Relaxed point defects in AgCd2AlSe4 (Pmn21)

Each is one defect in a periodic cell, named by the atoms that it adds and removes. Nearby atoms may have rearranged, and its site needn't be the most stable one. Unless it was free, the lattice is the bulk crystal's, which may come from another functional.

Ag in place of one Se atom (Ag7Al6Cd12Se23, charge +3), loosely relaxed in r2SCAN:
48
Lattice="0 7.2389 -6.9358 8.52 0 -6.9358 -8.52 -7.2389 -6.9358" pbc="T T T"
Al -0.02 -1.199 -17.324
Se -2.05 -2.228 -16.6
Cd 2.033 2.454 -16.502
Se -0.118 1.019 -16.425
Ag -6.24 0.071 -15.217
Ag -0.345 -6.403 -14.128
Al -3.575 1.057 -14.063
Cd -2.277 -2.374 -13.992
Cd 2.028 -1.495 -14.046
Cd 6.366 4.926 -13.854
Al 4.38 1.307 -13.812
Ag 0.064 0.977 -13.722
Se -2.247 -4.874 -13.179
Se -4.423 -0.915 -13.157
Se 2.308 2.357 -13.16
Se -2.102 2.43 -12.973
Se -0.146 -1.454 -12.706
Cd -1.93 -4.681 -10.607
Ag -4.259 -1.059 -10.516
Cd 2.136 2.26 -10.514
Cd -6.417 -4.664 -10.396
Ag 4.276 -1.064 -10.357
Cd 6.337 2.488 -10.427
Ag 4.194 6.265 -10.366
Al -0.038 -1.203 -10.326
Cd -2.077 2.464 -10.282
Se 1.964 4.87 -9.711
Se -2.071 -2.25 -9.645
Se -6.512 -2.178 -9.612
Se 1.999 -2.21 -9.585
Se 0.015 1.05 -9.553
Se -2.023 4.991 -9.567
Se -4.14 -5.73 -9.339
Se -4.209 1.277 -9.278
Se 4.269 1.346 -9.294
Cd 1.969 4.602 -7.07
Cd -2.177 -2.325 -7.031
Cd 2.141 -2.256 -6.91
Ag 0.026 1.136 -6.917
Al 4.266 1.25 -6.918
Se -4.225 -0.951 -6.054
Se 4.268 -0.973 -6.069
Se 2.283 2.263 -6.058
Se -2.173 2.399 -6.122
Se -0.054 -1.283 -5.879
Se 0.066 5.966 -5.833
Al -0.044 -1.273 -3.517
Se 0.032 1.051 -2.774

Ag in place of one Se atom (Ag7Al6Cd12Se23, charge -1), relaxed in r2SCAN:
48
Lattice="0 7.2389 -6.9358 8.52 0 -6.9358 -8.52 -7.2389 -6.9358" pbc="T T T"
Al 0.038 -1.32 -17.528
Cd 2.1 2.451 -17.374
Se -2.005 -2.345 -16.818
Se -0.018 0.959 -16.684
Cd -1.398 -2.527 -14.214
Cd 1.548 -2.531 -14.189
Ag -0.053 1.449 -14.123
Ag 0.032 -6.087 -13.881
Al 4.136 1.116 -13.855
Cd 6.355 4.802 -13.896
Al -4.196 1.184 -13.831
Se -3.897 -1.108 -13.256
Se -2.237 -4.887 -13.119
Se 3.896 -1.144 -13.12
Se 2.182 2.242 -13
Se -2.244 2.29 -12.964
Ag 0.039 -0.91 -12.626
Ag -4.049 -1.096 -10.614
Cd -2.092 -4.742 -10.465
Ag 4.129 -1.17 -10.474
Cd 6.395 2.317 -10.477
Cd -6.357 -4.872 -10.435
Ag 4.225 6.216 -10.39
Cd -2.09 2.339 -10.279
Cd 2.052 2.333 -10.323
Al -0.038 -1.037 -10.212
Se -6.418 -2.283 -9.88
Se -2.067 4.938 -9.613
Se 2.015 4.917 -9.606
Se 1.929 -2.312 -9.475
Se -1.988 -2.3 -9.434
Se -4.202 -5.875 -9.289
Se -4.33 1.255 -9.316
Se 4.265 1.257 -9.324
Se -0.012 1.162 -9.179
Cd 2.137 -2.431 -6.861
Al 4.304 1.237 -6.934
Cd 2.382 4.895 -6.934
Cd -2.383 -2.391 -6.82
Ag 0.014 1.095 -6.546
Se -6.194 -4.943 -6.153
Se -2.399 2.245 -6.172
Se 4.265 -1.02 -6.11
Se 2.34 2.332 -6.143
Se 0.083 5.885 -6.034
Se -0.081 -1.418 -5.787
Al -0.013 -1.293 -3.412
Se 0.02 1.005 -2.684

Ag in place of one Se atom (Ag7Al6Cd12Se23, charge -3), loosely relaxed in r2SCAN:
48
Lattice="0 7.2389 -6.9358 8.52 0 -6.9358 -8.52 -7.2389 -6.9358" pbc="T T T"
Al 0.058 -1.287 -17.522
Se -2 -2.376 -16.873
Se 0.051 0.71 -16.251
Cd 1.49 -1.93 -14.411
Cd -1.532 -2.375 -14.224
Al -4.046 1.218 -13.946
Al 4.059 1.19 -13.91
Cd 6.367 4.871 -13.876
Ag 0.05 -5.773 -13.782
Se -2.444 -4.886 -13.269
Se -3.899 -1.087 -13.239
Se 3.913 -1.096 -13.199
Se 2.003 2.146 -13.078
Se 6.05 2.297 -13.106
Se -2.013 2.177 -13.022
Ag 0 -0.051 -12.77
Ag 0.206 -2.766 -12.17
Cd -1.349 -4.545 -10.741
Cd 1.64 -4.71 -10.645
Ag 4.124 -1.2 -10.54
Ag -4.073 -0.934 -10.525
Cd 6.393 2.283 -10.45
Cd -6.178 -5.02 -10.368
Cd -2.251 2.336 -10.374
Cd 2.017 2.389 -10.432
Ag 4.242 6.31 -10.356
Al -0.07 -1.025 -10.288
Se -6.398 -2.377 -10.028
Se 2.026 4.945 -9.571
Se -2.063 4.952 -9.605
Se -3.881 -5.78 -9.396
Se -2.039 -2.189 -9.385
Se 1.945 -2.181 -9.412
Se 4.18 1.242 -9.411
Se -4.536 1.45 -9.363
Se -0.083 1.224 -9.305
Al 4.16 1.181 -7.007
Cd 2.349 4.888 -6.857
Cd -2.342 -2.481 -6.798
Cd 2.073 -2.503 -6.832
Ag -0.111 1.118 -6.677
Se -5.999 -4.881 -6.29
Se 4.211 -1.056 -6.096
Se 2.219 2.29 -6.137
Se 0.068 6.049 -6.047
Se -0.089 -1.359 -5.753
Al -0.007 -1.259 -3.382
Se 0.054 1.028 -2.652

Ag in place of one Se atom (Ag7Al6Cd12Se23, charge +2, atomic moments summing to 0.5 μB), loosely relaxed in r2SCAN:
48
Lattice="0 7.2389 -6.9358 8.52 0 -6.9358 -8.52 -7.2389 -6.9358" pbc="T T T"
Al 0.004 -1.206 -17.359
Se -2.052 -2.198 -16.655
Cd 2.06 2.456 -16.549
Se -0.067 1.006 -16.437
Ag -0.429 -6.363 -14.13
Cd -2.146 -2.352 -14.052
Cd 2.098 -1.633 -14.078
Al -4.178 1.203 -13.915
Cd 6.383 4.919 -13.881
Al 4.357 1.306 -13.812
Ag -0.019 0.99 -13.733
Se -2.28 -4.847 -13.176
Se -4.225 -1.054 -13.072
Se 2.282 2.339 -13.14
Se -2.281 2.318 -13.025
Se -0.048 -1.456 -12.711
Cd -1.911 -4.703 -10.597
Cd -6.3 -4.779 -10.454
Cd 2.134 2.369 -10.473
Ag -4.225 -1.125 -10.442
Ag 4.312 -1.059 -10.384
Cd -2.101 2.442 -10.389
Cd 6.333 2.515 -10.437
Al 0.011 -1.198 -10.329
Ag 4.111 6.315 -10.34
Se -6.521 -2.259 -9.647
Se -1.989 -2.269 -9.605
Se 2.045 -2.202 -9.57
Se 0.013 1.07 -9.594
Se 1.965 4.938 -9.616
Se -2.011 4.959 -9.591
Se -4.069 -5.742 -9.376
Se -4.201 1.259 -9.274
Se 4.264 1.349 -9.314
Ag -6.369 -6.889 -8.118
Cd -2.15 -2.44 -6.982
Ag -0.024 1.09 -6.951
Cd 2.179 -2.28 -6.89
Al 4.243 1.263 -6.93
Cd 2.183 4.756 -6.941
Se -4.189 -0.964 -6.08
Se 4.291 -0.964 -6.071
Se 2.234 2.273 -6.141
Se -2.193 2.397 -6.134
Se -0.033 -1.321 -5.869
Se 0.071 5.964 -5.866
Al -0.035 -1.261 -3.501
Se 0.006 1.069 -2.818

Ag in place of one Se atom (Ag7Al6Cd12Se23, charge -2, atomic moments summing to 0.5 μB), loosely relaxed in r2SCAN:
48
Lattice="0 7.2389 -6.9358 8.52 0 -6.9358 -8.52 -7.2389 -6.9358" pbc="T T T"
Al 0.034 -1.213 -17.584
Cd 1.885 2.478 -17.464
Se -2.001 -2.309 -16.896
Se -0.008 0.886 -16.45
Cd -1.524 -2.188 -14.266
Cd 1.579 -2.03 -14.321
Al 4.104 1.167 -13.868
Al -4.1 1.254 -13.884
Cd 6.363 4.861 -13.896
Ag 0.054 -5.766 -13.782
Se -3.953 -1.058 -13.251
Se -2.382 -4.786 -13.246
Se 3.968 -1.118 -13.157
Se 2.023 2.093 -13.075
Se -2.026 2.139 -13.026
Ag 0.019 -0.12 -12.775
Ag 0.092 -2.864 -12.163
Cd -1.777 -4.646 -10.613
Ag -4.081 -1.005 -10.562
Ag 4.113 -1.188 -10.496
Cd 6.419 2.328 -10.453
Cd -6.288 -4.92 -10.414
Cd -2.174 2.34 -10.363
Cd 2.06 2.358 -10.422
Ag 4.22 6.315 -10.39
Al -0.058 -1.098 -10.295
Se -6.443 -2.289 -9.997
Se -2.056 4.941 -9.623
Se 2.029 4.929 -9.615
Se -4.039 -5.772 -9.352
Se 1.941 -2.27 -9.428
Se -2.04 -2.235 -9.392
Se 4.237 1.253 -9.381
Se -0.037 1.153 -9.326
Se -4.425 1.368 -9.333
Al 4.215 1.22 -6.982
Cd 2.325 4.893 -6.925
Cd -2.306 -2.511 -6.782
Cd 2.098 -2.543 -6.821
Ag -0.064 1.102 -6.698
Se -6.059 -4.777 -6.228
Se -2.425 2.295 -6.168
Se 2.251 2.318 -6.159
Se 4.222 -1.032 -6.12
Se 0.066 6.065 -6.1
Se -0.064 -1.368 -5.778
Al -0.005 -1.265 -3.404
Se 0.043 1.024 -2.645

Ag in place of one Se atom (Ag7Al6Cd12Se23, charge -4, atomic moments summing to 0.5 μB), relaxed in r2SCAN:
48
Lattice="0 7.2389 -6.9358 8.52 0 -6.9358 -8.52 -7.2389 -6.9358" pbc="T T T"
Al 0.029 -1.267 -17.46
Se 0.023 0.726 -16.199
Cd 1.737 -2.128 -14.264
Cd -1.688 -2.189 -14.216
Al -3.973 1.209 -13.976
Al 4.125 1.215 -13.918
Cd 6.378 4.91 -13.84
Ag 0.121 -5.567 -13.682
Se -2.503 -4.855 -13.291
Se -4.05 -1.061 -13.189
Se -1.92 2.132 -13.051
Se 2.046 2.121 -13.079
Ag 0.005 -0.185 -12.939
Ag 0.049 -2.835 -12.264
Cd -1.456 -4.631 -10.737
Cd 1.51 -4.627 -10.735
Ag 4.137 -1.218 -10.514
Ag -4.08 -0.91 -10.465
Cd -6.195 -5.003 -10.365
Al -0.05 -1.056 -10.402
Cd 6.403 2.247 -10.432
Cd -2.273 2.312 -10.412
Cd 2.007 2.376 -10.444
Ag 4.213 6.244 -10.373
Se -6.417 -2.368 -10.024
Se 6.498 4.833 -9.956
Se -2.042 4.929 -9.58
Se 2.012 4.917 -9.524
Se -3.875 -5.826 -9.444
Se -2.021 -2.212 -9.426
Se 1.939 -2.169 -9.412
Se -0.101 1.189 -9.366
Se 4.167 1.238 -9.408
Se -4.557 1.49 -9.366
Al 4.124 1.194 -6.999
Cd 2.09 -2.542 -6.851
Cd -2.239 -2.511 -6.832
Cd 2.216 4.921 -6.786
Ag -0.109 1.058 -6.745
Se -5.833 -4.798 -6.327
Se -4.402 -1.049 -6.224
Se -2.412 2.329 -6.169
Se 4.188 -1.049 -6.107
Se 2.167 2.289 -6.134
Se 0.003 6.193 -5.99
Se -0.032 -1.363 -5.715
Al 0.002 -1.262 -3.349
Se 0.064 1.019 -2.583

Ag in place of one Al atom (Ag7Al5Cd12Se24, charge -2), relaxed in r2SCAN:
48
Lattice="0 7.2389 -6.9358 8.52 0 -6.9358 -8.52 -7.2389 -6.9358" pbc="T T T"
Al -0.016 -1.273 -17.355
Cd 2.182 2.379 -17.32
Se -2.016 -2.351 -16.614
Se -0.004 0.998 -16.624
Ag -0.032 1.121 -13.961
Ag 0.005 -6.098 -13.879
Cd 2.102 -2.359 -13.92
Cd -2.074 -2.348 -13.943
Cd 6.355 4.876 -13.914
Al -4.272 1.246 -13.837
Al 4.23 1.23 -13.849
Se -2.261 -4.901 -13.099
Se -4.258 -1.034 -13.093
Se -2.284 2.305 -13.042
Se 2.245 2.285 -13.043
Se 0.009 -1.269 -12.936
Cd -6.376 -4.876 -10.414
Cd -2.146 -4.841 -10.412
Ag -4.298 -1.173 -10.439
Ag 4.292 -1.097 -10.39
Cd 6.393 2.349 -10.441
Cd -2.086 2.404 -10.378
Cd 2.039 2.396 -10.39
Ag 4.29 6.119 -10.447
Ag 0.023 -1.288 -10.321
Se -6.56 -2.351 -9.66
Se -2.201 -2.423 -9.569
Se 2.223 -2.424 -9.559
Se -1.972 4.972 -9.615
Se 2.033 4.97 -9.629
Se -0.019 1.188 -9.481
Se -4.278 -5.993 -9.289
Se -4.221 1.225 -9.293
Se 4.239 1.342 -9.309
Cd -2.201 -2.416 -6.999
Cd 2.169 -2.447 -6.994
Cd 2.155 4.854 -6.978
Ag -0.017 1.14 -6.89
Al 4.278 1.271 -6.93
Se -6.254 -4.92 -6.136
Se -4.28 -1.015 -6.1
Se 4.251 -0.988 -6.137
Se -2.306 2.346 -6.143
Se 2.285 2.326 -6.125
Se 0.006 -1.335 -5.863
Se 0.004 5.926 -5.879
Al 0.027 -1.253 -3.485
Se 0.002 1.013 -2.678

Ag in place of one Al atom (Ag7Al5Cd12Se24, charge -1, atomic moments summing to 0.7 μB), relaxed in r2SCAN:
48
Lattice="0 7.2389 -6.9358 8.52 0 -6.9358 -8.52 -7.2389 -6.9358" pbc="T T T"
Al -0.027 -1.254 -17.36
Cd 2.135 2.398 -17.364
Se -2.026 -2.333 -16.617
Se -0.021 1.02 -16.593
Cd -2.09 -2.352 -13.956
Ag 0.011 -6.099 -13.887
Cd 2.117 -2.353 -13.94
Ag -0.021 1.084 -13.931
Cd 6.36 4.883 -13.906
Al -4.259 1.25 -13.845
Al 4.234 1.24 -13.848
Se -2.257 -4.902 -13.114
Se -4.257 -1.025 -13.093
Se -2.259 2.302 -13.05
Se 2.238 2.295 -13.061
Se 0.009 -1.311 -12.89
Cd -2.155 -4.824 -10.452
Cd -6.387 -4.873 -10.414
Ag -4.336 -1.121 -10.443
Ag 4.372 -1.1 -10.374
Cd -2.067 2.332 -10.385
Cd 2.068 2.37 -10.401
Cd 6.415 2.365 -10.444
Ag 4.264 6.134 -10.441
Ag -0.012 -1.354 -10.279
Se -6.571 -2.338 -9.663
Se -2.256 -2.383 -9.56
Se 2.243 -2.365 -9.594
Se -1.946 4.897 -9.616
Se 2.034 4.932 -9.628
Se 0.02 1.11 -9.441
Se -4.268 -5.967 -9.299
Se -4.26 1.275 -9.304
Se 4.263 1.331 -9.318
Cd -2.207 -2.4 -6.966
Cd 2.157 -2.422 -6.994
Cd 2.154 4.857 -6.973
Al 4.271 1.268 -6.934
Ag -0.017 1.138 -6.85
Se -6.249 -4.909 -6.157
Se -4.288 -1.004 -6.094
Se 4.247 -0.992 -6.139
Se -2.301 2.349 -6.149
Se 2.285 2.331 -6.128
Se 0.004 -1.334 -5.863
Se 0.005 5.942 -5.879
Al 0.034 -1.272 -3.482
Se 0.003 0.994 -2.681

Cd in place of one Se atom (Ag6Al6Cd13Se23, charge +2), relaxed in r2SCAN:
48
Lattice="0 7.2389 -6.9358 8.52 0 -6.9358 -8.52 -7.2389 -6.9358" pbc="T T T"
Al 0.027 -1.276 -17.384
Se -1.965 -2.349 -16.645
Cd 2.023 2.401 -16.576
Se -0.101 0.944 -16.489
Ag -0.557 -6.3 -14.058
Cd 2.155 -1.919 -14.067
Cd -2.223 -2.301 -14.041
Al -4.05 1.188 -14.024
Al 4.329 1.268 -13.856
Cd 6.426 4.884 -13.918
Ag 0 0.958 -13.789
Se 2.269 2.309 -13.177
Se -2.377 -4.779 -13.102
Se -4.307 -0.961 -13.09
Se -2.222 2.326 -13.093
Se -0.038 -1.49 -12.779
Cd -6.369 -4.874 -10.525
Cd -2.095 -4.803 -10.473
Ag -4.184 -1.168 -10.463
Cd 6.421 2.347 -10.469
Cd 2.116 2.365 -10.5
Ag 4.31 6.052 -10.506
Al 0.013 -1.273 -10.382
Ag 4.363 -1.092 -10.369
Cd -2.102 2.388 -10.419
Se -6.478 -2.335 -9.697
Se 0.011 0.999 -9.662
Se 2.053 4.902 -9.698
Se -1.979 -2.325 -9.601
Se 2.058 -2.257 -9.63
Se -1.949 4.907 -9.63
Se -4.231 -5.989 -9.43
Se 4.259 1.334 -9.356
Se -4.218 1.223 -9.319
Cd 2.167 4.824 -7.074
Cd -2.095 -2.368 -6.963
Ag -0.025 1.106 -7.025
Al 4.209 1.278 -6.976
Cd 2.181 -2.323 -6.937
Cd -6.616 -4.983 -6.654
Se 4.31 -0.976 -6.188
Se 2.209 2.324 -6.21
Se -2.214 2.359 -6.172
Se -4.2 -0.995 -6.087
Se 0.029 -1.274 -5.866
Se 0.091 5.997 -5.899
Al 0.047 -1.283 -3.486
Se 0.052 1.008 -2.699

Cd in place of one Se atom (Ag6Al6Cd13Se23, charge -2), loosely relaxed in r2SCAN:
48
Lattice="0 7.2389 -6.9358 8.52 0 -6.9358 -8.52 -7.2389 -6.9358" pbc="T T T"
Al -0.042 -1.27 -17.604
Cd 2.137 2.431 -17.484
Se -0.063 1.033 -16.863
Se -2.024 -2.362 -16.825
Cd 1.959 -1.336 -14.469
Ag 0.151 0.798 -14.265
Cd -2.024 -2.1 -14.11
Cd 6.296 4.841 -13.955
Ag 0.139 -5.801 -13.783
Al 4.267 1.166 -13.789
Al -4.34 1.344 -13.815
Cd 2.26 4.699 -13.637
Se -2.325 -4.796 -13.215
Se -4.373 -0.931 -13.122
Se -2.134 2.063 -13.057
Se 2.218 2.16 -12.97
Cd -0.01 -1.373 -12.593
Cd -2.185 -4.713 -10.588
Ag -4.025 -1.138 -10.491
Cd -6.426 -4.936 -10.407
Ag 4.142 -1.232 -10.436
Cd -2.101 2.196 -10.386
Cd 6.403 2.305 -10.419
Cd 2.084 2.267 -10.322
Ag 4.201 6.168 -10.311
Al 0.1 -1.293 -10.116
Se -6.505 -2.312 -10.044
Se -2.042 4.808 -9.665
Se 2.003 4.839 -9.556
Se -1.965 -2.368 -9.363
Se -4.236 -5.875 -9.293
Se 2.066 -2.43 -9.309
Se -0.005 1.007 -9.302
Se -4.336 1.246 -9.269
Se 4.273 1.192 -9.311
Al 4.275 1.23 -6.918
Cd 2.1 4.845 -6.866
Cd -2.116 -2.588 -6.747
Ag -0.036 1.051 -6.667
Se -6.163 -4.511 -6.219
Se -4.193 -1.095 -6.119
Se -2.303 2.333 -6.142
Se 2.27 2.28 -6.138
Se -0.094 6.086 -6.111
Se 4.281 -0.994 -6.041
Se 0.058 -1.408 -5.75
Al -0.001 -1.346 -3.381
Se -0.013 0.937 -2.612

Cd in place of one Se atom (Ag6Al6Cd13Se23, charge -4), relaxed in r2SCAN:
48
Lattice="0 7.2389 -6.9358 8.52 0 -6.9358 -8.52 -7.2389 -6.9358" pbc="T T T"
Al 0.001 -1.254 -17.424
Se -2.048 -2.375 -16.828
Se 0.033 0.823 -16.277
Cd 1.966 -1.858 -14.154
Cd -1.961 -2.083 -14.099
Al -4.011 1.185 -13.954
Al 4.225 1.249 -13.903
Cd 6.345 4.947 -13.861
Ag 0.139 -5.64 -13.728
Se -2.519 -4.91 -13.295
Se -4.284 -1.038 -13.099
Se -1.919 2.065 -13.058
Se 2.11 2.091 -13.081
Ag -0.044 -0.242 -12.979
Se 8.453 6.212 -12.893
Cd 0.029 -2.886 -12.447
Cd 1.553 -4.63 -10.795
Cd -1.571 -4.668 -10.743
Ag 4.142 -1.23 -10.506
Cd 2.035 2.381 -10.46
Ag -4.086 -0.953 -10.382
Al -0.016 -1.036 -10.443
Cd -2.241 2.306 -10.423
Cd 6.39 2.29 -10.397
Ag 4.2 6.238 -10.395
Cd -6.219 -4.959 -10.336
Se -6.451 -2.342 -9.973
Se -2.027 4.918 -9.594
Se -1.971 -2.246 -9.461
Se 1.948 -2.214 -9.453
Se 2.009 4.91 -9.516
Se -3.908 -5.844 -9.426
Se -0.071 1.18 -9.378
Se 4.168 1.228 -9.393
Se -4.504 1.485 -9.346
Al 4.09 1.166 -6.985
Cd -2.102 -2.589 -6.871
Cd 2.116 -2.611 -6.9
Ag -0.126 1.029 -6.758
Cd 2.074 4.877 -6.792
Se -5.832 -4.751 -6.37
Se -4.123 -0.992 -6.189
Se 4.143 -1.071 -6.113
Se 2.143 2.269 -6.111
Se -2.347 2.394 -6.146
Se 0.04 -1.385 -5.729
Al 0.011 -1.274 -3.366
Se 0.05 1.011 -2.606

Cd in place of one Se atom (Ag6Al6Cd13Se23, charge -1, atomic moments summing to 0.5 μB), loosely relaxed in r2SCAN:
48
Lattice="0 7.2389 -6.9358 8.52 0 -6.9358 -8.52 -7.2389 -6.9358" pbc="T T T"
Al -0.01 -1.258 -17.609
Cd 2.15 2.433 -17.48
Se -2 -2.342 -16.819
Se -0.031 1.023 -16.824
Cd 1.887 -1.482 -14.472
Cd -2.065 -2.182 -14.165
Ag 0.175 0.813 -14.211
Cd 6.314 4.855 -13.967
Ag 0.17 -5.83 -13.781
Al 4.273 1.19 -13.801
Al -4.291 1.327 -13.825
Se -2.271 -4.783 -13.185
Se -4.286 -0.963 -13.129
Se -2.104 2.06 -13.05
Se 2.223 2.184 -12.997
Cd -0.026 -1.358 -12.54
Cd -2.168 -4.745 -10.538
Ag -4.041 -1.114 -10.486
Cd -6.414 -4.949 -10.399
Ag 4.127 -1.208 -10.414
Cd -2.092 2.218 -10.375
Cd 6.426 2.309 -10.431
Ag 4.197 6.157 -10.355
Cd 2.082 2.264 -10.338
Se -6.484 -2.312 -10.035
Al -0.023 -1.332 -10.045
Se -2.057 4.829 -9.679
Se 1.999 4.838 -9.592
Se -4.229 -5.909 -9.297
Se -2.052 -2.398 -9.303
Se 2.012 -2.413 -9.346
Se -0.005 0.994 -9.328
Se 4.286 1.228 -9.316
Se -4.324 1.261 -9.274
Al 4.294 1.265 -6.928
Cd 2.148 4.844 -6.915
Cd -2.193 -2.574 -6.676
Cd 2.215 -2.492 -6.731
Ag -0.008 1.089 -6.696
Se -6.128 -4.547 -6.217
Se -4.313 -1.076 -6.125
Se 4.285 -0.977 -6.076
Se -2.293 2.341 -6.144
Se 2.296 2.303 -6.128
Se -0.047 6.062 -6.112
Se 0.011 -1.377 -5.767
Al -0.01 -1.331 -3.394
Se -0.005 0.946 -2.604

Cd in place of one Se atom (Ag6Al6Cd13Se23, charge -3, atomic moments summing to 0.5 μB), relaxed in r2SCAN:
48
Lattice="0 7.2389 -6.9358 8.52 0 -6.9358 -8.52 -7.2389 -6.9358" pbc="T T T"
Al 0.034 -1.25 -17.5
Se -2.015 -2.362 -16.887
Se 0.017 0.804 -16.311
Cd 1.779 -2.021 -14.26
Cd -1.749 -2.132 -14.225
Al -4.033 1.222 -13.94
Al 4.133 1.214 -13.9
Cd 6.368 4.895 -13.882
Ag 0.082 -5.739 -13.778
Se -2.447 -4.873 -13.281
Se -4.088 -1.051 -13.169
Se -1.968 2.129 -13.051
Se 2.039 2.101 -13.085
Se 6.107 2.338 -13.099
Ag -0.002 -0.213 -12.852
Cd 0.043 -2.927 -12.264
Cd -1.627 -4.67 -10.659
Cd 1.663 -4.667 -10.649
Ag 4.141 -1.206 -10.496
Cd 2.027 2.374 -10.451
Cd -6.225 -4.957 -10.385
Ag -4.076 -0.941 -10.45
Cd -2.242 2.327 -10.408
Cd 6.402 2.286 -10.436
Ag 4.218 6.274 -10.409
Al -0.038 -1.009 -10.32
Se -6.425 -2.332 -9.99
Se -2.039 4.936 -9.61
Se 2.028 4.928 -9.573
Se -3.938 -5.814 -9.408
Se -2.006 -2.217 -9.409
Se 1.948 -2.184 -9.403
Se 4.188 1.251 -9.403
Se -4.516 1.464 -9.355
Se -0.08 1.222 -9.323
Al 4.158 1.184 -7.001
Cd 2.235 4.89 -6.869
Cd 2.097 -2.563 -6.838
Cd -2.216 -2.517 -6.813
Ag -0.1 1.099 -6.696
Se -5.946 -4.824 -6.323
Se -4.372 -1.053 -6.211
Se 4.194 -1.059 -6.127
Se 2.212 2.295 -6.142
Se 0.022 6.114 -6.026
Se -0.019 -1.357 -5.747
Al 0.006 -1.264 -3.381
Se 0.058 1.026 -2.642

Cd in place of one Ag atom (Ag5Al6Cd13Se24, charge +1), relaxed in r2SCAN:
48
Lattice="0 7.2389 -6.9358 8.52 0 -6.9358 -8.52 -7.2389 -6.9358" pbc="T T T"
Al 0.006 -1.253 -17.331
Cd 2.115 2.389 -17.303
Se -1.988 -2.33 -16.573
Se -0.006 1 -16.541
Cd -0.003 -6.119 -13.865
Cd -2.137 -2.306 -13.927
Cd 2.145 -2.326 -13.929
Ag -0.013 1.135 -13.872
Al -4.261 1.246 -13.88
Al 4.255 1.263 -13.863
Cd 6.328 4.833 -13.93
Se -2.252 -4.888 -13.09
Se -4.276 -1.006 -13.063
Se -2.287 2.339 -13.101
Se 2.257 2.324 -13.092
Se 0.009 -1.298 -12.787
Cd -2.109 -4.852 -10.393
Cd -6.377 -4.842 -10.432
Al 0.004 -1.265 -10.393
Ag -4.23 -1.107 -10.408
Ag 4.272 -1.128 -10.425
Cd -2.104 2.361 -10.447
Cd 2.104 2.356 -10.442
Cd 6.378 2.382 -10.447
Ag 4.279 6.108 -10.433
Se -6.514 -2.313 -9.645
Se -1.998 -2.326 -9.619
Se 2.007 -2.313 -9.622
Se -0.004 0.997 -9.596
Se -2 4.902 -9.631
Se 2.02 4.904 -9.637
Se -4.267 -5.958 -9.327
Se -4.256 1.303 -9.317
Se 4.26 1.292 -9.323
Cd -2.14 -2.356 -6.963
Cd 2.135 -2.381 -6.966
Ag 0.01 1.126 -6.954
Cd 2.185 4.828 -7.002
Al 4.256 1.239 -6.947
Se -2.251 2.321 -6.154
Se -6.275 -4.902 -6.138
Se -4.265 -1.003 -6.136
Se 4.256 -1.007 -6.139
Se 2.278 2.319 -6.141
Se 0.007 5.926 -5.881
Se 0.009 -1.285 -5.835
Al 0.01 -1.302 -3.454
Se 0.002 1.002 -2.655

Cd in place of one Al atom (Ag6Al5Cd13Se24, charge -1), loosely relaxed in r2SCAN:
48
Lattice="0 7.2389 -6.9358 8.52 0 -6.9358 -8.52 -7.2389 -6.9358" pbc="T T T"
Al -0.011 -1.28 -17.345
Cd 2.165 2.342 -17.343
Se -2.014 -2.351 -16.602
Se -0.004 0.992 -16.599
Ag 0.001 -6.115 -13.883
Cd -2.129 -2.377 -13.944
Cd 2.148 -2.392 -13.93
Ag -0.03 1.174 -13.946
Cd 6.364 4.878 -13.904
Al -4.269 1.244 -13.847
Al 4.242 1.24 -13.849
Se -2.261 -4.912 -13.1
Se -4.265 -1.029 -13.085
Se -2.285 2.314 -13.052
Se 2.25 2.291 -13.05
Se 0.011 -1.273 -13.003
Cd -6.389 -4.879 -10.421
Cd -2.142 -4.884 -10.43
Cd 0.006 -1.267 -10.377
Ag -4.303 -1.145 -10.442
Ag 4.301 -1.088 -10.397
Cd -2.112 2.414 -10.398
Cd 2.085 2.411 -10.402
Cd 6.401 2.353 -10.44
Ag 4.288 6.117 -10.438
Se -6.544 -2.35 -9.654
Se -2.204 -2.438 -9.557
Se 2.211 -2.435 -9.555
Se -1.979 4.958 -9.61
Se 2.027 4.962 -9.624
Se -0.011 1.209 -9.479
Se -4.279 -5.981 -9.297
Se -4.228 1.244 -9.295
Se 4.247 1.333 -9.308
Cd -2.184 -2.398 -6.958
Cd 2.171 -2.429 -6.957
Cd 2.147 4.853 -6.973
Ag -0.018 1.137 -6.865
Al 4.265 1.266 -6.928
Se -6.258 -4.929 -6.142
Se -4.28 -1.011 -6.103
Se 4.255 -0.992 -6.132
Se -2.297 2.347 -6.144
Se 2.277 2.328 -6.13
Se 0.009 -1.329 -5.856
Se 0.007 5.928 -5.865
Al 0.021 -1.256 -3.473
Se 0 1.008 -2.673

Al in place of one Se atom (Ag6Al7Cd12Se23, charge +1), relaxed in r2SCAN:
48
Lattice="0 7.2389 -6.9358 8.52 0 -6.9358 -8.52 -7.2389 -6.9358" pbc="T T T"
Al 0.031 -1.298 -17.519
Cd 2.109 2.423 -17.385
Se -1.993 -2.347 -16.807
Se -0.014 0.97 -16.68
Cd -1.889 -2.376 -14.211
Cd 1.891 -2.406 -14.187
Ag -0.032 1.252 -14.083
Ag 0.032 -6.059 -13.868
Al 4.176 1.136 -13.859
Al -4.22 1.237 -13.873
Cd 6.368 4.824 -13.913
Se -2.219 -4.825 -13.14
Se 4.019 -1.132 -13.06
Se -4.043 -1.045 -13.149
Se -2.201 2.209 -12.974
Se 2.159 2.173 -13.005
Al -0.002 -0.921 -12.647
Cd -2.106 -4.782 -10.486
Ag -4.12 -1.123 -10.491
Cd 6.427 2.297 -10.482
Cd -6.383 -4.931 -10.447
Ag 4.194 -1.149 -10.389
Ag 4.241 6.203 -10.449
Cd -2.109 2.347 -10.26
Cd 2.089 2.371 -10.304
Al -0.023 -1.095 -10.113
Se -6.467 -2.328 -9.851
Se -2.042 4.921 -9.625
Se 2.041 4.932 -9.624
Se -1.994 -2.325 -9.472
Se 1.962 -2.325 -9.522
Se -4.203 -5.898 -9.312
Se 0 1.134 -9.261
Se -4.333 1.253 -9.31
Se 4.281 1.283 -9.332
Al 4.3 1.257 -6.951
Cd 2.29 4.846 -6.968
Cd 2.131 -2.445 -6.873
Cd -2.26 -2.441 -6.824
Ag -0.004 1.112 -6.611
Se -6.212 -4.859 -6.17
Se 4.266 -1.016 -6.151
Se -2.381 2.274 -6.175
Se 2.324 2.322 -6.148
Se 0.069 5.925 -6.018
Se -0.044 -1.388 -5.802
Al 0 -1.295 -3.414
Se 0.015 0.986 -2.66
